Relaxed structures from a DFT study of a vacancy of Pb paired with a vacancy of O at the head-to-tail 90° domain wall on (101) in tetragonal PbTiO3

They can include metastable forms and reference structures, such as a clean host or a free molecule. Learned potentials proposed many of the starting structures, and made any amorphous part.

The defect with the wall at one place (O155Pb51Ti52), relaxed in r2SCAN+rVV10:
258
Lattice="5.7218 7.7498 0 -5.7218 7.7498 0 2.3966 -0.0001 37.0891" pbc="T T T"
O 1.105 1.938 0.403
O 1.105 5.815 0.404
O 1.106 9.688 0.404
O 1.105 13.564 0.403
O -1.744 5.814 0.459
O 3.978 5.813 0.459
O -1.744 9.689 0.459
O 3.978 9.69 0.459
O -0.279 3.877 1.829
O -0.281 7.752 1.829
O 5.441 7.752 1.829
O -0.279 11.626 1.829
Ti -0.483 1.939 2.065
Ti -0.484 5.814 2.066
Ti -0.484 9.689 2.066
Ti -0.484 13.564 2.065
Pb 2.265 3.878 2.183
Pb -3.457 7.752 2.181
Pb 2.264 7.752 2.183
Pb 2.265 11.625 2.182
O 1.074 1.939 3.256
O -1.788 5.813 3.277
O 1.073 5.816 3.258
O 3.935 5.814 3.277
O -1.788 9.69 3.277
O 1.073 9.688 3.258
O 3.935 9.69 3.277
O 1.074 13.565 3.256
O 2.411 3.878 4.673
O -3.308 7.752 4.675
O 2.414 7.752 4.676
O 2.411 11.626 4.673
Ti -3.561 5.814 4.918
Ti 2.16 5.815 4.922
Ti -3.561 9.69 4.918
Ti 2.16 9.689 4.922
Pb -0.825 3.875 5.023
Pb -0.824 7.752 5.024
Pb 4.897 7.752 5.024
Pb -0.825 11.629 5.024
O 0.865 1.94 6.116
O -1.989 5.811 6.112
O 0.866 5.817 6.121
O 3.732 5.811 6.113
O -1.989 9.693 6.112
O 0.866 9.687 6.121
O 3.732 9.693 6.113
O 0.865 13.564 6.116
O -0.651 3.878 7.536
O -0.657 7.752 7.525
O 5.064 7.752 7.526
O -0.651 11.626 7.536
Ti -0.913 1.939 7.777
Ti -0.914 5.814 7.772
Ti -0.914 9.69 7.773
Ti -0.913 13.565 7.777
Pb 1.827 3.876 7.874
Pb -3.9 7.752 7.872
Pb 1.825 7.752 7.882
Pb 1.827 11.629 7.874
O 0.671 1.932 8.954
O -2.209 5.814 8.971
O 0.668 5.828 8.965
O 3.516 5.817 8.978
O -2.209 9.69 8.972
O 0.668 9.676 8.965
O 3.517 9.687 8.978
O 0.671 13.571 8.954
O 1.998 3.879 10.361
O -3.716 7.752 10.391
O 2.023 7.752 10.417
O 1.998 11.624 10.361
Ti 1.762 1.942 10.61
Ti 1.756 5.803 10.614
Ti 1.756 9.7 10.614
Ti 1.762 13.561 10.61
Pb -1.249 7.751 10.729
Pb -1.228 3.876 10.76
Pb 4.49 7.751 10.756
Pb -1.228 11.627 10.761
O 0.473 1.978 11.818
O -2.398 5.785 11.812
O 0.48 5.812 11.844
O 3.331 5.769 11.81
O -2.398 9.718 11.812
O 0.48 9.69 11.844
O 3.331 9.733 11.809
O 0.473 13.525 11.818
O -1.11 7.751 13.152
O 4.588 7.751 13.202
O -1.062 3.907 13.305
O -1.062 11.595 13.306
Pb 1.385 7.751 13.427
Pb 1.373 3.778 13.541
Ti -1.352 5.834 13.513
Ti 4.321 5.823 13.529
Ti -1.352 9.668 13.513
Ti 4.321 9.678 13.529
Pb 1.373 11.723 13.541
Pb -4.354 7.75 13.585
O 0.197 1.911 14.631
O -2.682 5.829 14.649
O -2.682 9.672 14.649
O 0.197 13.59 14.631
O 2.998 5.879 14.676
O 2.998 9.622 14.676
O 0.222 6.053 14.765
O 0.222 9.447 14.765
O 1.374 3.829 16.082
O -4.272 7.75 16.064
O 1.374 11.671 16.082
Ti 1.201 1.873 16.387
Ti 1.143 5.594 16.396
Ti 1.143 9.905 16.396
Ti 1.201 13.627 16.387
Pb -1.756 3.889 16.562
Pb -1.733 7.749 16.581
Pb 4.055 7.75 16.554
Pb -1.757 11.611 16.562
O -0.167 1.889 17.495
O -0.215 5.719 17.523
O -3.001 5.808 17.507
O 2.635 5.975 17.465
O 2.634 9.524 17.465
O -3.001 9.692 17.507
O -0.215 9.78 17.523
O -0.167 13.61 17.495
O 3.915 3.935 18.896
O 3.915 11.563 18.895
O -1.783 7.749 18.984
O 4.045 7.749 18.957
Ti -1.868 5.845 19.284
Ti 3.721 5.845 19.279
Ti -1.868 9.653 19.284
Ti 3.721 9.653 19.279
Pb 0.815 3.854 19.418
Pb 6.56 7.749 19.407
Pb 0.815 11.644 19.419
O 2.453 1.932 20.414
O 5.286 5.797 20.397
O 5.286 9.701 20.397
O 2.453 13.565 20.414
O -0.471 5.649 20.471
O 2.425 5.795 20.468
O 2.425 9.703 20.468
O -0.471 9.848 20.471
O 1.014 3.841 21.82
O 6.677 7.749 21.785
O 1.014 11.657 21.82
O 0.888 7.749 21.893
Ti 0.927 5.874 22.021
Ti 0.927 9.626 22.021
Ti 0.938 1.945 22.093
Ti 0.938 13.554 22.093
Pb 3.736 3.863 22.166
Pb 3.747 7.75 22.201
Pb -1.929 7.75 22.181
Pb 3.738 11.637 22.166
O 2.378 1.906 23.243
O 2.353 5.831 23.224
O 2.353 9.667 23.224
O 2.378 13.591 23.243
O -0.499 5.783 23.264
O 5.231 5.82 23.277
O -0.499 9.715 23.265
O 5.231 9.678 23.277
O 3.822 3.881 24.657
O -1.86 7.749 24.653
O 3.833 7.749 24.653
O 3.822 11.617 24.657
Ti -1.641 5.808 24.896
Ti 4.072 5.81 24.912
Ti -1.641 9.691 24.896
Ti 4.072 9.689 24.912
Pb 1.321 3.898 25.007
Pb 1.318 7.75 24.992
Pb 7.057 7.75 25.022
Pb 1.321 11.602 25.007
O 2.519 1.931 26.09
O -0.344 5.8 26.104
O 2.512 5.816 26.091
O 5.371 5.81 26.112
O -0.344 9.698 26.105
O 2.512 9.683 26.091
O 5.371 9.689 26.112
O 2.519 13.567 26.09
O 1.212 3.875 27.516
O 1.204 7.749 27.525
O 6.929 7.749 27.522
O 1.212 11.624 27.516
Ti 1.483 1.94 27.761
Ti 1.477 5.816 27.767
Ti 1.477 9.684 27.767
Ti 1.483 13.559 27.761
Pb 4.463 3.874 27.874
Pb -1.261 7.75 27.871
Pb 4.466 7.75 27.878
Pb 4.463 11.625 27.874
O 2.778 1.938 28.959
O -0.093 5.809 28.953
O 2.776 5.813 28.961
O 5.632 5.81 28.955
O -0.093 9.69 28.953
O 2.776 9.686 28.961
O 5.632 9.689 28.955
O 2.778 13.561 28.959
O 4.331 3.875 30.388
O -1.39 7.75 30.381
O 4.334 7.75 30.386
O 4.331 11.625 30.388
Ti -1.118 5.813 30.629
Ti 4.606 5.812 30.628
Ti -1.118 9.687 30.629
Ti 4.606 9.688 30.628
Pb 1.868 3.876 30.733
Pb 1.869 7.75 30.734
Pb 7.589 7.75 30.731
Pb 1.868 11.624 30.733
O 3.028 1.936 31.812
O 0.182 5.814 31.822
O 3.028 5.814 31.814
O 5.905 5.812 31.823
O 0.182 9.687 31.822
O 3.028 9.686 31.814
O 5.905 9.688 31.823
O 3.028 13.564 31.812
O 1.731 3.876 33.244
O 1.73 7.75 33.247
O 7.451 7.75 33.245
O 1.731 11.625 33.244
Ti 1.986 1.938 33.487
Ti 1.987 5.813 33.487
Ti 1.987 9.688 33.487
Ti 1.986 13.563 33.487
Pb 4.977 3.875 33.589
Pb -0.744 7.751 33.589
Pb 4.977 7.751 33.589
Pb 4.977 11.626 33.589
O 3.294 1.938 34.685
O 0.418 5.812 34.669
O 3.295 5.813 34.686
O 6.139 5.812 34.669
O 0.418 9.689 34.669
O 3.295 9.688 34.686
O 6.139 9.689 34.669
O 3.294 13.563 34.684
O 4.825 3.876 36.083
O -0.895 7.751 36.082
O 4.827 7.751 36.082
O 4.825 11.626 36.083
Ti -0.709 5.813 36.344
Ti 5.012 5.814 36.344
Ti -0.709 9.689 36.344
Ti 5.012 9.688 36.344
Pb 2.271 3.876 36.412
Pb 2.271 7.751 36.413
Pb 7.993 7.751 36.411
Pb 2.271 11.626 36.412

The defect with the wall at one place (O155Pb51Ti52), relaxed in r2SCAN+rVV10:
258
Lattice="5.7218 7.7498 0 -5.7218 7.7498 0 2.1353 -0.0001 37.0891" pbc="T T T"
O 1.111 1.938 0.4
O 1.111 5.814 0.401
O 1.111 9.688 0.401
O 1.111 13.564 0.4
O -1.738 5.813 0.456
O 3.983 5.813 0.456
O -1.739 9.689 0.456
O 3.983 9.689 0.456
O -0.273 3.876 1.827
O -0.275 7.751 1.826
O 5.447 7.751 1.826
O -0.273 11.625 1.827
Ti -0.48 1.938 2.06
Ti -0.48 5.813 2.061
Ti -0.48 9.688 2.061
Ti -0.48 13.563 2.06
Pb 2.268 3.877 2.177
Pb -3.454 7.75 2.176
Pb 2.267 7.75 2.179
Pb 2.268 11.624 2.177
O 1.079 1.937 3.252
O -1.782 5.812 3.275
O 1.077 5.815 3.255
O 3.941 5.813 3.275
O -1.782 9.69 3.275
O 1.077 9.686 3.255
O 3.941 9.689 3.275
O 1.079 13.564 3.252
O 2.412 3.877 4.67
O -3.306 7.751 4.673
O 2.415 7.751 4.675
O 2.412 11.625 4.67
Ti -3.563 5.813 4.914
Ti 2.158 5.814 4.919
Ti -3.563 9.689 4.914
Ti 2.158 9.688 4.919
Pb -0.828 3.873 5.019
Pb -0.826 7.751 5.019
Pb 4.895 7.751 5.02
Pb -0.828 11.628 5.019
O 0.864 1.938 6.113
O -1.991 5.809 6.109
O 0.864 5.815 6.118
O 3.73 5.809 6.111
O -1.991 9.692 6.109
O 0.864 9.686 6.118
O 3.73 9.693 6.111
O 0.864 13.563 6.113
O -0.658 3.877 7.537
O -0.666 7.751 7.524
O 5.056 7.751 7.524
O -0.658 11.625 7.537
Ti -0.925 1.937 7.775
Ti -0.926 5.813 7.77
Ti -0.926 9.689 7.77
Ti -0.925 13.564 7.775
Pb 1.815 3.874 7.87
Pb -3.911 7.751 7.866
Pb 1.812 7.751 7.879
Pb 1.815 11.627 7.87
O 0.66 1.93 8.951
O -2.22 5.812 8.969
O 0.657 5.829 8.963
O 3.506 5.817 8.978
O -2.22 9.689 8.969
O 0.657 9.673 8.963
O 3.506 9.684 8.978
O 0.66 13.572 8.951
O 1.981 3.879 10.359
O -3.73 7.751 10.391
O 2.006 7.751 10.42
O 1.981 11.623 10.359
Ti 1.744 1.94 10.607
Ti 1.735 5.801 10.613
Ti 1.736 9.7 10.613
Ti 1.744 13.561 10.607
Pb -1.268 7.751 10.725
Pb -1.249 3.872 10.758
Pb 4.468 7.751 10.757
Pb -1.249 11.629 10.758
O 0.455 1.976 11.816
O -2.416 5.781 11.809
O 0.457 5.808 11.841
O 3.309 5.768 11.814
O -2.416 9.72 11.809
O 0.457 9.693 11.841
O 3.309 9.734 11.813
O 0.455 13.525 11.816
O -1.134 7.75 13.148
O 4.56 7.75 13.204
O -1.085 3.903 13.308
O -1.085 11.598 13.309
Pb 1.361 7.75 13.421
Pb 1.348 3.771 13.533
Ti -1.373 5.833 13.509
Ti 4.293 5.824 13.533
Ti -1.374 9.668 13.509
Ti 4.293 9.677 13.533
Pb 1.348 11.729 13.533
Pb -4.376 7.75 13.582
O 0.172 1.905 14.632
O -2.704 5.829 14.646
O -2.704 9.671 14.646
O 0.172 13.596 14.632
O 2.97 5.884 14.684
O 2.97 9.617 14.684
O 0.2 6.053 14.757
O 0.2 9.448 14.757
O 1.356 3.827 16.074
O -4.282 7.75 16.064
O 1.355 11.673 16.074
Ti 1.188 1.872 16.382
Ti 1.136 5.593 16.381
Ti 1.136 9.907 16.381
Ti 1.188 13.628 16.383
Pb -1.764 3.894 16.559
Pb -1.737 7.75 16.571
Pb 4.044 7.75 16.557
Pb -1.764 11.606 16.559
O -0.175 1.883 17.495
O -0.222 5.723 17.505
O -3.01 5.799 17.499
O 2.622 5.97 17.468
O 2.622 9.53 17.468
O -3.01 9.701 17.499
O -0.222 9.777 17.506
O -0.175 13.618 17.495
O 3.912 3.935 18.895
O 3.912 11.566 18.895
O -1.811 7.75 18.966
O 4.014 7.75 18.965
Ti 3.674 5.843 19.271
Ti -1.911 5.852 19.273
Ti -1.911 9.648 19.273
Ti 3.674 9.658 19.271
Pb 0.761 3.861 19.425
Pb 6.506 7.75 19.413
Pb 0.761 11.639 19.425
O 2.426 1.934 20.39
O 5.257 5.805 20.414
O 5.257 9.695 20.414
O 2.426 13.566 20.39
O -0.498 5.664 20.474
O 2.392 5.787 20.454
O 2.393 9.714 20.455
O -0.498 9.836 20.474
O 0.934 3.842 21.833
O 6.619 7.75 21.803
O 0.934 11.658 21.833
O 0.848 7.75 21.921
Ti 0.707 1.944 22.115
Ti 0.699 5.869 22.054
Ti 0.699 9.632 22.054
Ti 0.707 13.557 22.115
Pb 3.441 3.873 22.168
Pb -2.262 7.75 22.187
Pb 3.402 7.75 22.169
Pb 3.441 11.628 22.168
O 2.233 1.905 23.243
O 2.228 5.805 23.23
O 2.228 9.695 23.231
O 2.233 13.595 23.243
O -0.629 5.797 23.304
O 5.086 5.816 23.314
O -0.629 9.703 23.305
O 5.086 9.685 23.314
O 3.619 3.875 24.672
O -2.069 7.75 24.67
O 3.615 7.75 24.661
O 3.619 11.625 24.672
Ti -1.9 5.81 24.905
Ti 3.806 5.815 24.908
Ti -1.9 9.691 24.905
Ti 3.806 9.686 24.908
Pb 1.048 3.897 25.017
Pb 1.036 7.751 25.009
Pb 6.776 7.751 25.037
Pb 1.048 11.605 25.017
O 2.278 1.93 26.097
O -0.585 5.804 26.116
O 2.267 5.813 26.094
O 5.123 5.817 26.115
O -0.586 9.697 26.116
O 2.267 9.688 26.094
O 5.123 9.684 26.115
O 2.278 13.57 26.097
O 0.957 3.874 27.514
O 0.952 7.75 27.52
O 6.675 7.75 27.519
O 0.957 11.627 27.514
Ti 1.219 1.941 27.763
Ti 1.213 5.815 27.767
Ti 1.213 9.686 27.767
Ti 1.219 13.56 27.763
Pb 4.198 3.879 27.864
Pb -1.527 7.751 27.867
Pb 4.2 7.751 27.866
Pb 4.198 11.622 27.864
O 2.517 1.939 28.959
O -0.35 5.81 28.954
O 2.515 5.813 28.959
O 5.374 5.812 28.954
O -0.35 9.691 28.954
O 2.515 9.688 28.959
O 5.374 9.689 28.954
O 2.517 13.563 28.959
O 4.069 3.876 30.385
O -1.651 7.751 30.381
O 4.071 7.751 30.384
O 4.069 11.625 30.385
Ti -1.38 5.812 30.625
Ti 4.344 5.813 30.625
Ti -1.38 9.689 30.625
Ti 4.344 9.688 30.625
Pb 1.607 3.877 30.73
Pb 1.607 7.751 30.73
Pb 7.328 7.751 30.729
Pb 1.607 11.625 30.73
O 2.766 1.937 31.81
O -0.08 5.813 31.82
O 2.766 5.814 31.811
O 5.642 5.813 31.821
O -0.08 9.688 31.82
O 2.766 9.687 31.811
O 5.642 9.688 31.821
O 2.766 13.564 31.81
O 1.471 3.876 33.242
O 1.47 7.751 33.244
O 7.192 7.751 33.243
O 1.471 11.626 33.242
Ti 1.727 1.938 33.484
Ti 1.728 5.813 33.484
Ti 1.728 9.688 33.484
Ti 1.727 13.563 33.484
Pb 4.719 3.876 33.584
Pb -1.002 7.751 33.584
Pb 4.719 7.75 33.584
Pb 4.719 11.626 33.584
O 3.036 1.938 34.682
O 0.159 5.813 34.666
O 3.036 5.813 34.683
O 5.881 5.813 34.666
O 0.159 9.689 34.666
O 3.036 9.688 34.683
O 5.881 9.689 34.666
O 3.036 13.563 34.682
O 4.569 3.876 36.08
O -1.152 7.751 36.08
O 4.57 7.751 36.08
O 4.569 11.625 36.08
Ti -0.964 5.813 36.34
Ti 4.757 5.813 36.34
Ti -0.964 9.688 36.34
Ti 4.757 9.688 36.34
Pb 2.017 3.875 36.407
Pb 2.017 7.75 36.408
Pb 7.739 7.75 36.406
Pb 2.017 11.625 36.407

The defect with the wall at one place (O155Pb51Ti52), relaxed in r2SCAN+rVV10:
258
Lattice="5.7218 7.7498 0 -5.7218 7.7498 0 3.1135 -0.0001 37.0891" pbc="T T T"
O 1.313 1.938 0.404
O 1.314 5.814 0.406
O 1.314 9.688 0.406
O 1.313 13.563 0.404
O -1.538 5.813 0.462
O 4.183 5.813 0.462
O -1.539 9.688 0.462
O 4.183 9.689 0.462
O -0.076 3.876 1.831
O -0.078 7.751 1.831
O 5.645 7.751 1.83
O -0.076 11.625 1.831
Ti -0.281 1.938 2.061
Ti -0.281 5.813 2.062
Ti -0.281 9.688 2.062
Ti -0.281 13.563 2.061
Pb 2.469 3.877 2.177
Pb -3.252 7.751 2.175
Pb 2.468 7.751 2.178
Pb 2.469 11.624 2.177
O 1.275 1.937 3.254
O -1.585 5.812 3.277
O 1.273 5.815 3.257
O 4.138 5.813 3.277
O -1.585 9.689 3.277
O 1.273 9.686 3.257
O 4.138 9.688 3.277
O 1.275 13.564 3.254
O 2.602 3.877 4.673
O -3.116 7.751 4.676
O 2.605 7.751 4.678
O 2.602 11.625 4.673
Ti -3.376 5.813 4.915
Ti 2.345 5.814 4.92
Ti -3.376 9.688 4.915
Ti 2.345 9.688 4.92
Pb -0.641 3.873 5.017
Pb -0.639 7.751 5.018
Pb 5.081 7.751 5.018
Pb -0.641 11.628 5.017
O 1.051 1.938 6.114
O -1.806 5.809 6.11
O 1.05 5.815 6.119
O 3.915 5.809 6.113
O -1.806 9.692 6.11
O 1.05 9.686 6.119
O 3.915 9.692 6.113
O 1.051 13.563 6.114
O -0.48 3.876 7.54
O -0.488 7.751 7.528
O 5.235 7.751 7.528
O -0.48 11.625 7.54
Ti -0.753 1.937 7.777
Ti -0.753 5.812 7.772
Ti -0.753 9.689 7.772
Ti -0.753 13.564 7.777
Pb 1.987 3.874 7.868
Pb -3.739 7.751 7.861
Pb 1.984 7.751 7.877
Pb 1.987 11.627 7.868
O 0.834 1.93 8.952
O -2.048 5.812 8.971
O 0.831 5.828 8.963
O 3.679 5.817 8.98
O -2.048 9.689 8.971
O 0.831 9.673 8.963
O 3.679 9.684 8.98
O 0.834 13.571 8.952
O 2.147 3.878 10.364
O -3.564 7.751 10.392
O 2.169 7.751 10.424
O 2.147 11.623 10.364
Ti 1.906 1.938 10.606
Ti 1.896 5.8 10.614
Ti 1.896 9.701 10.614
Ti 1.906 13.563 10.606
Pb -1.108 7.751 10.722
Pb -1.092 3.871 10.757
Pb 4.624 7.751 10.758
Pb -1.092 11.63 10.757
O 0.616 1.973 11.817
O -2.256 5.782 11.81
O 0.614 5.806 11.838
O 3.47 5.77 11.817
O -2.256 9.719 11.81
O 0.614 9.696 11.838
O 3.47 9.731 11.817
O 0.616 13.529 11.817
O -0.978 7.751 13.148
O 4.705 7.751 13.216
O -0.94 3.902 13.31
O -0.94 11.599 13.31
Pb 1.506 7.75 13.409
Pb 1.498 3.754 13.515
Ti -1.217 5.832 13.511
Ti 4.44 5.825 13.543
Ti -1.217 9.669 13.511
Ti 4.44 9.676 13.543
Pb 1.498 11.747 13.515
Pb -4.238 7.751 13.586
O 0.315 1.916 14.641
O -2.557 5.844 14.646
O -2.557 9.657 14.646
O 0.315 13.585 14.641
O 3.096 5.879 14.683
O 3.096 9.622 14.683
O 0.353 6.048 14.755
O 0.353 9.453 14.755
O 1.554 3.828 16.061
O -4.134 7.751 16.067
O 1.553 11.673 16.06
Ti 1.414 5.596 16.337
Ti 1.415 9.905 16.337
Ti 1.425 1.876 16.393
Ti 1.425 13.625 16.393
Pb 4.241 3.875 16.542
Pb -1.507 7.75 16.508
Pb 4.241 11.626 16.542
Pb 4.267 7.751 16.569
O 2.874 5.94 17.391
O 2.874 9.562 17.391
O 0.045 1.94 17.532
O -2.803 5.82 17.477
O 0.035 5.778 17.517
O -2.803 9.681 17.477
O 0.035 9.723 17.517
O 0.045 13.561 17.532
O 4.328 3.894 18.878
O -1.364 7.75 18.943
O 4.481 7.75 18.931
O 4.328 11.607 18.878
Ti -1.129 5.824 19.222
Ti -1.129 9.677 19.222
Ti 4.498 5.859 19.271
Ti 4.498 9.642 19.271
Pb 1.784 3.896 19.404
Pb -3.943 7.75 19.391
Pb 1.784 11.605 19.404
O 3.024 1.948 20.38
O 0.132 5.736 20.431
O 3.068 5.736 20.45
O 5.875 5.803 20.392
O 5.875 9.698 20.392
O 0.132 9.765 20.431
O 3.068 9.765 20.45
O 3.024 13.553 20.38
O 1.682 3.858 21.815
O 7.423 7.75 21.794
O 1.682 11.643 21.815
O 1.69 7.75 21.936
Ti 1.96 5.87 22.039
Ti 1.96 9.631 22.039
Ti 1.957 1.949 22.081
Pb -0.748 7.75 22.146
Ti 1.957 13.552 22.081
Pb -0.791 3.875 22.179
Pb 4.927 7.75 22.212
Pb -0.791 11.626 22.179
O 0.371 5.783 23.248
O 0.371 9.718 23.248
O 3.257 1.943 23.266
O 3.236 5.821 23.269
O 6.116 5.833 23.263
O 3.236 9.68 23.269
O 6.116 9.668 23.263
O 3.257 13.558 23.266
O 4.794 3.886 24.695
O -0.916 7.75 24.668
O 4.791 7.75 24.686
O 4.794 11.615 24.695
Ti -0.652 5.813 24.912
Ti 5.069 5.811 24.936
Ti -0.652 9.688 24.912
Ti 5.069 9.69 24.936
Pb 2.329 3.894 25.025
Pb -3.386 7.75 25.036
Pb 2.323 7.75 25.014
Pb 2.328 11.607 25.025
O 3.49 1.934 26.107
O 0.641 5.813 26.115
O 3.492 5.818 26.117
O 6.364 5.816 26.131
O 0.641 9.688 26.115
O 3.492 9.683 26.117
O 6.364 9.685 26.131
O 3.49 13.567 26.107
O 2.182 3.877 27.538
O 7.903 7.75 27.542
O 2.182 11.623 27.538
O 2.178 7.75 27.551
Ti 2.453 1.941 27.773
Ti 2.452 5.817 27.781
Ti 2.452 9.684 27.781
Ti 2.453 13.56 27.773
Pb -0.286 3.879 27.885
Pb -0.288 7.75 27.881
Pb 5.438 7.75 27.891
Pb -0.286 11.622 27.885
O 3.745 1.94 28.975
O 0.871 5.81 28.966
O 3.745 5.813 28.983
O 6.596 5.811 28.968
O 0.871 9.691 28.966
O 3.745 9.688 28.983
O 6.596 9.69 28.968
O 3.745 13.561 28.975
O 5.286 3.875 30.398
O -0.435 7.75 30.393
O 5.288 7.75 30.398
O 5.286 11.626 30.398
Ti -0.166 5.813 30.634
Ti 5.558 5.812 30.634
Ti -0.166 9.688 30.634
Ti 5.558 9.689 30.634
Pb 2.821 3.875 30.737
Pb -2.902 7.75 30.734
Pb 2.822 7.75 30.739
Pb 2.821 11.626 30.737
O 3.977 1.937 31.822
O 1.132 5.814 31.831
O 3.978 5.813 31.825
O 6.855 5.812 31.833
O 1.132 9.687 31.831
O 3.978 9.688 31.825
O 6.855 9.689 31.833
O 3.977 13.564 31.822
O 2.669 3.876 33.252
O 2.669 7.75 33.253
O 8.39 7.75 33.251
O 2.669 11.625 33.252
Ti 2.923 1.938 33.488
Ti 2.925 5.813 33.489
Ti 2.925 9.688 33.489
Ti 2.923 13.563 33.488
Pb 0.195 3.876 33.588
Pb 0.195 7.75 33.588
Pb 5.917 7.75 33.587
Pb 0.195 11.625 33.588
O 4.227 1.938 34.691
O 1.351 5.812 34.673
O 4.228 5.813 34.693
O 7.073 5.813 34.673
O 1.351 9.688 34.673
O 4.228 9.688 34.693
O 7.073 9.688 34.673
O 4.227 13.563 34.691
O 5.751 3.876 36.085
O 0.03 7.75 36.085
O 5.752 7.75 36.085
O 5.751 11.625 36.085
Ti 0.219 5.813 36.341
Ti 5.94 5.813 36.341
Ti 0.219 9.688 36.341
Ti 5.94 9.688 36.341
Pb 3.204 3.875 36.408
Pb -2.517 7.75 36.407
Pb 3.204 7.75 36.409
Pb 3.204 11.626 36.408
